Relaxed structures from a DFT study of P2 adsorbed on Si-terminated C54-TiSi2(111)

They can include metastable forms and reference structures, such as a clean host or a free molecule. Learned potentials proposed many of the starting structures, and made any amorphous part.

A slab (P2Si48Ti24), relaxed in rev-vdW-DF2 with the first 30 atoms held:
74
Lattice="11.8869 0 0 -3.2621 11.4608 0 0 0 22.5" pbc="T T F"
Si 0.07 2.651 6
Si 6.014 2.651 6
Si 2.945 6.471 6
Si 8.889 6.471 6
Si -0.123 10.292 6
Si 5.82 10.292 6
Si 3.042 1.896 6.934
Si 8.986 1.896 6.934
Si -0.026 5.716 6.934
Si 5.917 5.716 6.934
Si 2.849 9.536 6.934
Si 8.792 9.536 6.934
Ti 5.072 0.384 7.256
Ti 11.016 0.384 7.256
Ti 2.004 4.204 7.256
Ti 7.947 4.204 7.256
Ti -1.065 8.024 7.256
Ti 4.879 8.024 7.256
Ti -0.968 3.448 8.19
Ti 4.975 3.448 8.19
Ti 1.907 7.269 8.19
Ti 7.85 7.269 8.19
Ti -1.162 11.089 8.19
Ti 4.782 11.089 8.19
Si 1.062 1.936 8.512
Si 7.005 1.936 8.512
Si 3.937 5.757 8.512
Si 9.88 5.757 8.512
Si 0.868 9.577 8.512
Si 6.812 9.577 8.512
Si 3.994 1.195 9.452
Si 9.943 1.207 9.455
Si 0.944 5.023 9.451
Si 6.871 5.027 9.456
Si -2.151 8.851 9.472
Si 3.804 8.861 9.457
Si 2.917 3.432 9.725
Si 8.859 3.453 9.713
Si -0.139 7.255 9.728
Si 5.78 7.285 9.7
Si 2.727 11.095 9.714
Si 8.676 11.088 9.753
Si -0.045 2.695 10.539
Si 5.875 2.691 10.543
Si -0.245 10.322 10.519
Si 2.815 6.521 10.552
Si 8.779 6.526 10.565
Si 5.713 10.356 10.632
Ti 2.003 1.185 11.12
Ti 7.911 1.2 11.074
Ti -1.052 5.014 11.129
Ti 4.834 4.982 11.098
Ti 1.815 8.826 11.133
Ti 7.751 8.812 11.221
Ti 4.964 0.423 11.883
Ti 10.887 0.442 11.897
Ti 7.833 4.219 11.906
Ti 1.882 4.263 11.889
Ti -1.21 8.059 11.867
Ti 4.764 8.064 11.893
Si 6.71 6.445 12.115
Si 9.782 2.709 12.214
Si 3.839 2.727 12.257
Si 0.766 6.56 12.284
Si 3.73 10.387 12.262
Si -2.352 10.425 12.417
Si 0.227 2.614 12.902
Si 6.18 2.577 12.906
Si 3.113 6.423 12.912
Si 0.007 10.253 12.868
Si 9.215 6.102 12.956
Si 6.026 10.287 13.086
P 8.896 8.344 13.723
P 6.672 8.167 13.769

A slab (P2Si48Ti24), relaxed in rev-vdW-DF2 with the first 30 atoms held:
74
Lattice="11.8869 0 0 -3.2621 11.4608 0 0 0 22.5" pbc="T T F"
Si 0.07 2.651 6
Si 6.014 2.651 6
Si 2.945 6.471 6
Si 8.889 6.471 6
Si -0.123 10.292 6
Si 5.82 10.292 6
Si 3.042 1.896 6.934
Si 8.986 1.896 6.934
Si -0.026 5.716 6.934
Si 5.917 5.716 6.934
Si 2.849 9.536 6.934
Si 8.792 9.536 6.934
Ti 5.072 0.384 7.256
Ti 11.016 0.384 7.256
Ti 2.004 4.204 7.256
Ti 7.947 4.204 7.256
Ti -1.065 8.024 7.256
Ti 4.879 8.024 7.256
Ti -0.968 3.448 8.19
Ti 4.975 3.448 8.19
Ti 1.907 7.269 8.19
Ti 7.85 7.269 8.19
Ti -1.162 11.089 8.19
Ti 4.782 11.089 8.19
Si 1.062 1.936 8.512
Si 7.005 1.936 8.512
Si 3.937 5.757 8.512
Si 9.88 5.757 8.512
Si 0.868 9.577 8.512
Si 6.812 9.577 8.512
Si 3.998 1.22 9.449
Si 9.954 1.208 9.455
Si 0.926 5.025 9.457
Si 6.875 5.013 9.455
Si -2.14 8.841 9.456
Si 3.818 8.856 9.46
Si 8.861 3.447 9.743
Si 2.928 3.457 9.713
Si -0.152 7.274 9.724
Si 5.8 7.263 9.722
Si 2.726 11.096 9.748
Si 8.68 11.085 9.718
Si -0.05 2.697 10.542
Si 2.829 6.524 10.536
Si 8.758 6.504 10.55
Si 5.745 10.34 10.504
Si 5.884 2.693 10.631
Si -0.234 10.371 10.616
Ti 1.99 1.208 11.096
Ti 7.971 1.166 11.111
Ti -1.079 4.99 11.132
Ti 4.853 5.014 11.053
Ti 1.812 8.825 11.11
Ti 7.75 8.814 11.134
Ti 4.872 0.408 11.909
Ti 10.935 0.428 11.893
Ti 1.915 4.238 11.891
Ti 7.779 4.185 11.933
Ti -1.205 8.031 11.914
Ti 4.763 8.076 11.9
Si 0.787 6.523 12.207
Si 6.703 6.524 12.235
Si -2.181 10.379 12.216
Si 9.782 2.714 12.278
Si 3.959 2.783 12.278
Si 3.571 10.333 12.389
Si 0.245 2.598 12.898
Si 3.126 6.402 12.897
Si 9.033 6.353 12.914
Si 5.96 10.25 12.853
Si 0.23 9.829 13.049
Si 6.256 2.368 13.098
P 6.149 0.236 14.189
P 3.971 0.09 14.371

A slab (P2Si48Ti24), relaxed in rev-vdW-DF2 with the first 30 atoms held:
74
Lattice="11.8869 0 0 -3.2621 11.4608 0 0 0 22.5" pbc="T T F"
Si 0.07 2.651 6
Si 6.014 2.651 6
Si 2.945 6.471 6
Si 8.889 6.471 6
Si -0.123 10.292 6
Si 5.82 10.292 6
Si 3.042 1.896 6.934
Si 8.986 1.896 6.934
Si -0.026 5.716 6.934
Si 5.917 5.716 6.934
Si 2.849 9.536 6.934
Si 8.792 9.536 6.934
Ti 5.072 0.384 7.256
Ti 11.016 0.384 7.256
Ti 2.004 4.204 7.256
Ti 7.947 4.204 7.256
Ti -1.065 8.024 7.256
Ti 4.879 8.024 7.256
Ti -0.968 3.448 8.19
Ti 4.975 3.448 8.19
Ti 1.907 7.269 8.19
Ti 7.85 7.269 8.19
Ti -1.162 11.089 8.19
Ti 4.782 11.089 8.19
Si 1.062 1.936 8.512
Si 7.005 1.936 8.512
Si 3.937 5.757 8.512
Si 9.88 5.757 8.512
Si 0.868 9.577 8.512
Si 6.812 9.577 8.512
Si 4.018 1.201 9.447
Si 9.939 1.211 9.444
Si 6.869 5.036 9.44
Si 0.916 5.01 9.478
Si 3.806 8.837 9.455
Si -2.134 8.851 9.464
Si 2.913 3.434 9.718
Si 8.844 3.462 9.704
Si 5.801 7.271 9.725
Si 2.738 11.084 9.723
Si 8.665 11.095 9.725
Si -0.14 7.262 9.754
Si 5.895 2.706 10.542
Si 2.797 6.496 10.535
Si 8.763 6.54 10.549
Si -0.224 10.335 10.546
Si 5.702 10.344 10.525
Si -0.095 2.675 10.636
Ti 2.019 1.178 11.109
Ti 7.918 1.172 11.083
Ti -1.119 5 11.106
Ti 4.879 5.005 11.1
Ti 1.815 8.828 11.132
Ti 7.739 8.835 11.139
Ti 4.953 0.435 11.878
Ti 10.888 0.446 11.938
Ti 1.907 4.26 11.929
Ti 7.792 4.261 11.868
Ti -1.191 8.08 11.916
Ti 4.75 8.092 11.88
Si 3.881 2.725 12.227
Si -2.28 10.38 12.2
Si 9.782 2.767 12.289
Si 6.689 6.562 12.25
Si 3.64 10.394 12.259
Si 0.781 6.613 12.404
Si 6.215 2.544 12.897
Si 3.178 6.406 12.878
Si 9.024 6.41 12.91
Si 5.958 10.236 12.876
Si 0.035 10.254 12.914
Si 0.722 2.288 13.085
P -0.071 4.658 13.388
P 10.736 1.735 14.126

A slab (P2Si48Ti24), relaxed in rev-vdW-DF2 with the first 30 atoms held:
74
Lattice="11.8869 0 0 -3.2621 11.4608 0 0 0 22.5" pbc="T T F"
Si 0.07 2.651 6
Si 6.014 2.651 6
Si 2.945 6.471 6
Si 8.889 6.471 6
Si -0.123 10.292 6
Si 5.82 10.292 6
Si 3.042 1.896 6.934
Si 8.986 1.896 6.934
Si -0.026 5.716 6.934
Si 5.917 5.716 6.934
Si 2.849 9.536 6.934
Si 8.792 9.536 6.934
Ti 5.072 0.384 7.256
Ti 11.016 0.384 7.256
Ti 2.004 4.204 7.256
Ti 7.947 4.204 7.256
Ti -1.065 8.024 7.256
Ti 4.879 8.024 7.256
Ti -0.968 3.448 8.19
Ti 4.975 3.448 8.19
Ti 1.907 7.269 8.19
Ti 7.85 7.269 8.19
Ti -1.162 11.089 8.19
Ti 4.782 11.089 8.19
Si 1.062 1.936 8.512
Si 7.005 1.936 8.512
Si 3.937 5.757 8.512
Si 9.88 5.757 8.512
Si 0.868 9.577 8.512
Si 6.812 9.577 8.512
Si 9.926 1.216 9.424
Si 4.005 1.204 9.456
Si 0.918 5.031 9.464
Si 6.861 5.035 9.454
Si -2.134 8.846 9.46
Si 3.796 8.844 9.456
Si 2.911 3.444 9.725
Si 8.853 3.471 9.715
Si -0.135 7.282 9.745
Si 5.79 7.274 9.728
Si 2.737 11.095 9.718
Si 8.655 11.079 9.712
Si 5.899 2.713 10.547
Si 2.821 6.53 10.539
Si 8.777 6.51 10.537
Si -0.204 10.329 10.519
Si -0.076 2.702 10.622
Si 5.716 10.356 10.559
Ti 1.994 1.135 11.124
Ti 7.934 1.176 11.098
Ti 4.86 5.005 11.121
Ti 7.738 8.799 11.094
Ti -1.08 5.011 11.156
Ti 1.807 8.829 11.161
Ti 4.958 0.454 11.876
Ti 10.877 0.506 11.858
Ti 1.896 4.293 11.888
Ti 7.807 4.271 11.885
Ti -1.207 8.107 11.901
Ti 4.753 8.092 11.904
Si 3.83 2.737 12.243
Si 6.683 6.558 12.248
Si 9.725 2.721 12.28
Si 0.736 6.572 12.276
Si 3.691 10.427 12.251
Si -2.405 10.371 12.364
Si 6.18 2.591 12.903
Si 3.081 6.45 12.9
Si 9.008 6.461 12.899
Si 6.013 10.119 12.934
Si -0.06 10.339 12.878
Si 0.609 2.5 12.992
P 7.811 10.98 14.147
P 10.774 1.746 14.236

A slab (P2Si48Ti24), relaxed in rev-vdW-DF2 with the first 30 atoms held:
74
Lattice="11.8869 0 0 -3.2621 11.4608 0 0 0 22.5" pbc="T T F"
Si 0.07 2.651 6
Si 6.014 2.651 6
Si 2.945 6.471 6
Si 8.889 6.471 6
Si -0.123 10.292 6
Si 5.82 10.292 6
Si 3.042 1.896 6.934
Si 8.986 1.896 6.934
Si -0.026 5.716 6.934
Si 5.917 5.716 6.934
Si 2.849 9.536 6.934
Si 8.792 9.536 6.934
Ti 5.072 0.384 7.256
Ti 11.016 0.384 7.256
Ti 2.004 4.204 7.256
Ti 7.947 4.204 7.256
Ti -1.065 8.024 7.256
Ti 4.879 8.024 7.256
Ti -0.968 3.448 8.19
Ti 4.975 3.448 8.19
Ti 1.907 7.269 8.19
Ti 7.85 7.269 8.19
Ti -1.162 11.089 8.19
Ti 4.782 11.089 8.19
Si 1.062 1.936 8.512
Si 7.005 1.936 8.512
Si 3.937 5.757 8.512
Si 9.88 5.757 8.512
Si 0.868 9.577 8.512
Si 6.812 9.577 8.512
Si 3.997 1.202 9.447
Si 6.861 5.033 9.447
Si 3.805 8.864 9.44
Si 9.947 1.216 9.461
Si 0.94 5.038 9.467
Si -2.156 8.854 9.458
Si 2.922 3.449 9.742
Si 8.852 3.468 9.726
Si -0.182 7.271 9.701
Si 5.788 7.289 9.715
Si 2.726 11.098 9.728
Si 8.669 11.1 9.727
Si 5.878 2.684 10.544
Si 2.906 6.569 10.526
Si -0.243 10.332 10.539
Si 5.692 10.347 10.54
Si -0.014 2.732 10.576
Si 8.757 6.525 10.571
Ti 2.009 1.165 11.108
Ti 7.925 1.187 11.119
Ti 4.856 4.981 11.112
Ti 1.814 8.849 11.104
Ti 7.721 8.832 11.125
Ti -1.076 5.017 11.226
Ti 4.93 0.448 11.887
Ti 10.916 0.426 11.907
Ti 1.878 4.254 11.925
Ti 7.801 4.282 11.916
Ti -1.191 8.048 11.924
Ti 4.72 8.105 11.877
Si 9.806 2.679 12.15
Si 0.889 6.608 12.065
Si 6.635 6.565 12.225
Si 3.807 2.718 12.28
Si -2.306 10.361 12.259
Si 3.623 10.407 12.278
Si 0.316 2.492 12.947
Si 6.147 2.626 12.907
Si 3.177 6.361 12.913
Si 8.892 6.509 12.947
Si 0.025 10.248 12.901
Si 5.953 10.267 12.899
P 9.671 4.361 13.734
P -0.693 6.116 13.675
